Relaxed structures from a DFT study of interstitial H near the interface of amorphous Al2O3 on amorphous In3GaZn2O8

They can include metastable forms and reference structures, such as a clean host or a free molecule. Learned potentials proposed many of the starting structures, and made any amorphous part.

A periodic cell (Al104Ga20HIn60O316Zn40, charge +1), relaxed in HSE06:
541
Lattice="11 11 0 -11 11 0 0 0 26.1985" pbc="T T T"
O 0.321 10.065 0.209
O 0.303 21.04 0.224
O -3.481 9.397 0.256
O 7.517 9.469 0.301
In -2.842 14.548 0.26
In -2.721 3.516 0.38
O 5.408 7.168 0.384
In 2.552 3.729 0.649
O -5.48 7.133 0.628
Zn -4.244 11.081 0.741
In 2.586 14.752 0.686
Zn 6.89 11.243 0.814
Zn -7.472 11.307 0.77
Zn 3.576 11.357 0.762
O -1.773 5.182 1.041
O -4.987 14.188 1.05
Ga -5.311 16.337 0.966
In 3.412 7.484 1.116
O 1.283 7.717 1.139
In -1.609 9.107 1.082
O -1.766 16.02 1.094
Ga 5.733 16.261 1.083
In 3.448 18.437 1.101
O 1.29 18.68 1.139
In -1.623 20.088 1.095
O 5.967 14.218 1.182
O 3.844 5.212 1.39
In 0.092 6.005 1.412
In 0.07 16.979 1.435
O 3.854 16.213 1.456
Zn 0.06 2.383 1.631
O -1.812 2.26 1.721
O 3.241 9.688 1.748
O -1.84 13.22 1.721
Zn 0.131 13.321 1.654
O -7.745 9.648 1.755
H -2.059 12.26 1.798
O -7.698 13.012 1.899
O 3.27 13.032 1.943
Zn 1.3 9.795 1.972
Zn 1.316 20.67 1.962
O 1.052 3.951 2.27
O 1.009 14.931 2.3
O -1.555 7.517 2.416
O -5.159 11.133 2.424
O -1.542 18.444 2.383
O -2.094 10.677 2.469
O 5.838 11.133 2.451
O 8.861 10.487 2.601
O -10.122 11.772 2.591
Zn -2.535 5.724 2.742
O 0.835 11.75 2.672
In -5.632 13.145 2.712
O -4.518 16.729 2.662
Zn -2.584 16.724 2.712
O -4.472 5.675 2.783
In 5.337 13.13 2.806
O 3.938 7.269 3.132
O -7.107 7.263 3.159
Zn 4.151 5.168 3.395
Ga 10.331 11.073 3.523
Ga -8.634 12.523 3.486
Ga 2.335 12.521 3.515
Zn 4.136 16.192 3.46
Zn -2.124 2.71 3.552
O 0.59 6.484 3.599
In -6.766 9.411 3.6
In 4.27 9.469 3.567
Zn -2.119 13.775 3.63
O 0.561 17.476 3.606
O 0.236 20.412 3.638
O 0.241 9.398 3.654
Ga -0.757 10.98 3.744
O -3.825 12.976 3.9
O -1.545 4.495 4.041
O 7.158 12.964 3.959
O -1.575 15.539 4.021
Ga -0.775 7.703 4.115
In -3.784 10.73 4.127
O -6.228 14.499 4.118
Ga -0.81 18.705 4.109
O -4.86 8.942 4.183
O 6.141 8.941 4.18
In 7.267 10.708 4.173
O 4.738 14.521 4.214
In 0.671 4.418 4.303
Zn 2.347 7.081 4.297
O -7.452 11.334 4.288
O 3.538 11.349 4.309
In 0.657 15.419 4.339
Zn 2.293 18.089 4.303
O -0.963 1.473 4.621
In -4.54 6.911 4.602
In 6.417 6.924 4.578
O -0.932 12.569 4.619
O 2.705 5.247 4.816
O 1.789 2.568 4.891
O 1.79 13.58 4.917
O 2.659 16.266 4.858
O -2.441 7.173 5.008
O -2.476 18.15 4.992
O -8.084 8.689 5.234
O 2.966 8.685 5.22
Zn 1.22 9.456 5.401
O -2.037 10.254 5.37
Zn 1.154 20.47 5.406
O 8.834 10.172 5.607
In -4.703 13.903 5.582
In 6.325 13.893 5.633
O -4.16 16.012 5.642
O -4.103 5.004 5.695
O -0.145 8.086 5.904
O -0.174 19.073 5.887
Zn -6.654 11.521 6.042
O -4.6 11.511 5.98
O 6.365 11.489 6.01
In -2.001 4.933 6.089
Zn 4.347 11.51 6.063
In -2.058 16.017 6.062
O -5.835 6.929 6.249
In 3.141 14.88 6.235
In 3.08 3.907 6.27
O 0.168 4.855 6.281
O 5.164 6.946 6.264
O 0.082 15.86 6.29
Zn 1.166 1.587 6.533
In 9.173 12.041 6.507
In -1.852 12.101 6.472
Zn 1.174 12.598 6.557
O -6.484 13.412 6.586
O 4.537 13.389 6.629
O -2.907 13.977 6.733
O -2.878 2.941 6.764
In -2.068 8.39 6.82
O -9.868 10.653 6.88
O 1.145 10.657 6.86
In -2.117 19.416 6.852
Zn 0.4 6.564 7.089
In -7.116 8.242 7.108
In 3.905 8.265 7.133
Zn 0.368 17.57 7.08
Zn -5.127 5.472 7.313
Zn -5.147 16.476 7.302
O -0.399 2.092 7.472
O -0.404 13.056 7.5
O -1.62 6.386 7.639
O -6.655 10.275 7.565
O 4.322 10.29 7.611
O -1.669 17.424 7.646
O 2.136 2.795 7.777
O 2.134 13.831 7.769
O 1.801 7.771 7.861
O -3.781 8.75 7.889
O 1.784 18.756 7.863
O 7.176 8.741 7.982
In -4.551 10.759 7.995
In 6.454 10.759 8.021
O 4.16 4.714 8.073
O 4.182 15.713 8.075
Ga 0.94 9.475 8.226
Ga 0.934 20.466 8.241
O -2.621 11.541 8.358
O 8.381 11.556 8.42
In -6.981 13.514 8.7
In 4.012 13.528 8.715
O -0.814 9.133 8.766
In -3.224 13.791 8.843
O -0.813 20.122 8.79
O -4.164 4.824 8.918
O -5.03 12.713 8.919
O 5.967 12.713 8.943
In 7.785 13.772 8.867
O -4.188 15.825 8.902
In 0.37 2.987 9.135
In 0.364 14.012 9.126
O -6.589 8.002 9.178
O 4.381 8.024 9.224
Zn -2.344 5.577 9.259
Zn -2.376 16.596 9.26
O -1.561 3.824 9.732
O -1.576 14.842 9.712
Zn 2.259 7.526 9.822
In -4.426 8.112 9.793
O -9.144 9.616 9.838
O 1.83 9.643 9.836
In -7.003 10.053 9.848
Zn 2.238 18.503 9.819
In 6.552 8.145 9.886
In 3.97 10.09 9.871
In 4.784 5.224 10.04
O -7.664 12.004 9.953
O 3.292 12.045 9.98
In 4.796 16.219 10.042
O -4.884 10.132 10.123
O 6.081 10.173 10.184
In -1.737 11.097 10.178
In 9.275 11.097 10.222
O -0.068 1.253 10.299
Ga -0.866 8.069 10.335
O -0.112 12.295 10.323
Ga -0.873 19.055 10.35
O 1.796 3.791 10.396
O -2.509 7.202 10.382
O 1.792 14.778 10.402
O -2.518 18.194 10.417
O 0.502 6.921 10.617
O 0.495 17.905 10.633
Zn -9.405 11.432 10.666
Zn 1.542 11.442 10.671
O -6.412 14.266 10.702
O 4.593 14.27 10.712
Zn 5.951 12.649 10.939
Zn -5.058 12.659 10.928
O -3.035 12.684 10.865
O 7.975 12.682 10.907
O 3.183 6.333 11.048
O 3.189 17.333 11.042
O -5.009 6.526 11.11
O 5.981 6.505 11.136
O -1.173 9.526 11.509
O -1.177 20.513 11.527
Ga 2.964 13.828 11.581
Ga -8.036 13.87 11.591
In -1.819 2.992 11.921
In 1.382 5.359 11.852
In -1.809 13.969 11.898
In 1.391 16.34 11.858
O -7.271 9.532 12.01
O 3.714 9.533 12.023
Zn -3.173 6.448 12.149
Zn -3.165 17.413 12.168
In -6.524 7.479 12.29
In 4.462 7.478 12.303
O -8.885 12.386 12.298
O 2.095 12.357 12.31
O -0.16 3.988 12.433
O -0.18 15 12.433
O -3.064 4.581 12.621
O -3.07 15.548 12.628
O -4.79 8.532 12.746
O 6.209 8.543 12.723
O -5.64 12.213 12.689
O 5.339 12.229 12.697
Zn -5.491 10.324 12.826
Zn 5.509 10.337 12.805
O 2.894 15.158 12.848
O 2.9 4.192 12.856
O -0.963 1.423 13.313
Ga -1.088 8.987 13.304
O -0.98 12.409 13.306
Ga -1.097 19.976 13.315
O -2.315 7.607 13.497
O -2.326 18.594 13.515
Ga 0.858 1.474 13.602
Ga 0.84 12.45 13.611
O 0.614 8.407 13.742
In -8.541 9.438 13.657
In 2.462 9.454 13.679
O 0.608 19.399 13.748
O 0.844 5.707 13.979
O 3.403 7.529 14.024
O 0.849 16.692 13.994
O 3.398 18.523 14.005
Al -0.049 4.236 14.157
Ga -5.106 13.038 14.214
Ga 5.904 13.049 14.213
Al -0.059 15.226 14.159
Al -3.489 4.23 14.296
O -5.34 14.879 14.267
O 5.677 14.892 14.252
Al -3.5 15.212 14.306
Zn 3.832 4.496 14.416
O 7.716 13.427 14.438
Zn 3.841 15.467 14.395
O -9.625 10.979 14.548
O -3.298 13.413 14.455
In -3.88 8.508 14.611
In 7.105 8.518 14.603
O 1.352 10.97 14.581
O 0.951 2.916 14.745
O -4.656 10.455 14.691
O 6.361 10.475 14.672
O 0.939 13.9 14.735
O -1.581 9.943 14.833
O 9.415 9.952 14.827
O -1.557 4.5 15.042
Al 0.736 7.106 14.95
Al 0.727 18.098 14.954
O -1.562 15.488 15.058
In -1.863 12.083 15.214
In 9.149 12.101 15.218
O -3.726 5.702 15.376
O -3.732 16.693 15.378
O -7.95 9.376 15.725
O 3.055 9.384 15.74
O -0.808 7.261 15.859
Al -7.376 7.625 15.854
Al 3.626 7.639 15.88
O -5.758 12.573 15.936
O 5.254 12.585 15.935
O 4.041 16.77 15.918
O -0.813 18.265 15.866
O 4.044 5.783 15.951
Al -2.032 5.969 15.964
O -5.389 7.678 15.959
O 5.613 7.681 15.959
Al -2.04 16.972 15.962
O 1.909 6.883 16.212
O 1.906 17.87 16.211
O 3.008 3.555 16.314
Al -1.238 8.965 16.312
Al -9.18 10.54 16.259
Al 1.817 10.532 16.295
Al -4.861 11.063 16.303
Al 6.156 11.079 16.291
O 3.011 14.529 16.286
Al -1.252 19.975 16.305
Al -5.244 5.853 16.409
Al 5.763 5.866 16.424
Al 1.228 2.674 16.509
Al 1.22 13.647 16.495
O -2.93 8.479 16.629
O 8.061 8.485 16.619
O -0.609 2.096 16.685
O -0.616 13.067 16.672
Al 2.369 16.19 16.705
Al 2.385 5.23 16.762
O -3.18 11.403 16.79
O 7.831 11.43 16.79
O -8.959 12.161 16.879
O 2.044 12.157 16.893
O 0.277 20.736 16.919
O 0.285 9.705 16.956
Al -6.459 13.88 16.958
Al 4.533 13.864 16.976
O 0.643 15.316 17.036
O 0.665 4.34 17.083
O -5.267 15.188 17.239
O 5.725 15.184 17.24
Al -1.231 3.595 17.415
O -5.514 9.848 17.405
O 5.494 9.863 17.368
Al -1.224 14.59 17.371
O -2.112 5.177 17.546
Al -4.473 8.274 17.495
Al 6.516 8.3 17.493
O -2.11 16.173 17.541
O -2.961 13.89 17.794
O 8.039 13.906 17.837
O -7.173 7.751 17.866
O 3.858 7.777 17.906
O -4.386 6.412 17.973
O -4.382 17.415 17.988
Al -3.742 4.473 18.121
Al -3.727 15.462 18.107
O -8.426 10.272 18.204
O 2.561 10.276 18.209
Al -6.939 9.406 18.327
Al 4.083 9.454 18.341
Al -3.094 12.243 18.333
Al 7.891 12.251 18.353
O -6.806 13.042 18.448
O 2.551 5.358 18.518
O 4.18 13.029 18.468
O 2.524 16.308 18.458
Al 0.849 9.611 18.698
Al -8.474 12.148 18.701
Al 2.521 12.151 18.736
Al 0.809 20.632 18.653
O 1.42 2.59 18.829
O 1.41 13.588 18.824
Al 2.674 17.97 18.946
Al 1.096 4.398 19.094
Al 2.796 7 19.084
Al 1.078 15.379 19.081
O 1.299 19.018 19.15
O -0.814 3.51 19.202
O -4.205 8.552 19.249
O 6.805 8.582 19.239
O -4.543 11.628 19.165
O 6.446 11.656 19.173
O -0.816 14.505 19.169
O 1.37 8.009 19.255
O -0.837 9.089 19.29
O -0.876 20.106 19.254
O -1.697 11.897 19.362
O 9.314 11.896 19.354
O 0.016 16.768 19.445
Al -0.133 1.866 19.532
O 0.021 5.769 19.479
O -10.227 11.218 19.546
Al -0.136 12.868 19.534
O 0.748 11.221 19.563
Al -3.803 6.823 19.698
Al -3.811 17.882 19.69
O -3.518 4.777 19.878
Al -0.338 7.449 19.94
Al -5.947 12.556 19.946
O -3.487 15.687 19.864
Al -1.587 16.046 19.943
Al -0.364 18.453 19.895
Al -1.584 5.061 19.976
Al 5.034 12.559 19.991
O -2.104 17.816 20.028
O -2.094 6.832 20.06
O -6.501 9.383 20.129
O 4.511 9.574 20.064
Al -1.533 10.365 20.248
Al 9.424 10.359 20.241
Al -4.649 10.014 20.269
Al 6.297 10.019 20.286
O -7.657 11.896 20.383
O 3.291 11.944 20.451
O 3.388 17.798 20.548
O 3.517 6.768 20.694
O 1.807 4.314 20.926
O -5.102 6.424 20.871
O 6.008 6.361 20.918
O 1.787 15.34 20.919
O -3.053 10.202 21.048
O 7.917 10.237 21.049
O -5.123 13.853 20.957
O 5.869 13.896 20.96
O 0.4 1.893 21.278
Al -6.221 7.788 21.281
O 0.39 12.93 21.281
Al -4.78 15.617 21.271
Al 6.102 15.678 21.319
Al -10.097 11.18 21.426
O -5.446 11.389 21.388
O 5.561 11.437 21.423
O 2 9.854 21.536
Al -7.242 10.501 21.451
Al 3.736 10.466 21.468
Al 0.907 11.224 21.459
O -8.95 9.84 21.555
O -1.192 15.632 21.627
Al 2.9 16.517 21.649
O 0.129 18.445 21.605
O -1.183 4.644 21.655
Al 2.908 5.467 21.699
O 0.115 7.442 21.66
O -0.639 10.435 21.744
O 10.366 10.4 21.713
Al 4.922 7.514 21.773
O -4.892 8.814 21.966
O 6.128 8.827 21.981
Al 1.324 3.086 22.089
Al 1.312 14.126 22.1
O 4.322 15.608 22.227
O 4.312 4.548 22.296
Al -4.534 12.716 22.26
Al 6.467 12.765 22.278
Al 1.667 8.186 22.391
Al 1.656 19.153 22.391
Al 0.09 5.766 22.542
Al 0.062 16.775 22.511
O -7.424 8.245 22.587
O 3.542 8.428 22.619
Al -3.467 9.531 22.616
Al 7.519 9.63 22.642
O -2.878 13.254 22.726
O 8.128 13.316 22.709
O -3.851 4.861 22.832
O 1.863 6.329 22.828
O -3.83 15.821 22.825
O 1.836 17.306 22.816
Al -2.208 4.1 22.994
O -8.304 13.34 22.994
O 2.698 13.465 23.041
Al -2.183 15.094 22.996
O 0.637 4.048 23.347
O -7.069 10.88 23.267
O 3.932 10.971 23.292
O -2.064 8.853 23.441
Al -0.601 9.96 23.413
O -10.071 11.375 23.437
O 0.96 11.444 23.446
O 0.56 15.05 23.358
Al -0.576 21.024 23.419
O 8.934 8.947 23.46
Al -6.921 14.306 23.503
Al 4.097 14.425 23.529
O 5.102 6.749 23.575
O -3.976 11.013 23.594
O 7.033 11.119 23.601
O -5.471 13.298 23.681
O 5.538 13.391 23.699
O -1.248 16.952 23.716
O -1.202 5.876 23.789
O 0.709 8.82 23.873
Al -8.429 11.781 23.854
Al 2.596 11.894 23.875
O 0.684 19.789 23.863
O -6.047 6.41 24.133
Al -4.494 16.848 24.121
Al -4.503 5.728 24.243
Al -6.927 7.867 24.215
Al 4.087 8.065 24.235
Al -2.627 12.283 24.21
Al -5.643 10.742 24.295
Al 5.373 10.918 24.323
Al 8.443 12.443 24.25
Al -1.804 7.358 24.421
Al -1.801 18.43 24.387
O -1.677 3.37 24.616
O -1.24 11.248 24.56
O 9.776 11.318 24.584
O -1.712 14.465 24.637
O -3.495 7.076 24.839
O -5.673 9.059 24.813
O 5.336 9.211 24.83
O -3.511 18.175 24.803
Al 0.052 3.821 24.966
Al 0.029 14.805 24.997
Al 0.474 11.578 25.324
O -7.042 14.319 25.288
O 3.98 14.417 25.317
Al 0.468 0.579 25.37
O 2.768 8.037 25.358
O 2.757 19.026 25.357
O -8.707 11.551 25.533
O -4.536 15.739 25.501
O -4.439 4.573 25.585
Al 0.957 8.41 25.63
O 2.294 11.652 25.556
O -3.586 12.74 25.639
Al -5.395 13.486 25.563
Al 5.665 13.637 25.614
Al 0.952 19.382 25.625
O 7.423 12.8 25.673
O -0.8 7.786 25.794
Al -4.516 8.151 25.809
Al 6.497 8.276 25.788
O -5.871 11.684 25.803
O 5.15 11.812 25.848
O -0.814 18.763 25.802
O 0.442 2.302 25.866
O 0.31 13.264 25.889
O 0.995 4.917 25.981
O 0.991 15.881 26.012
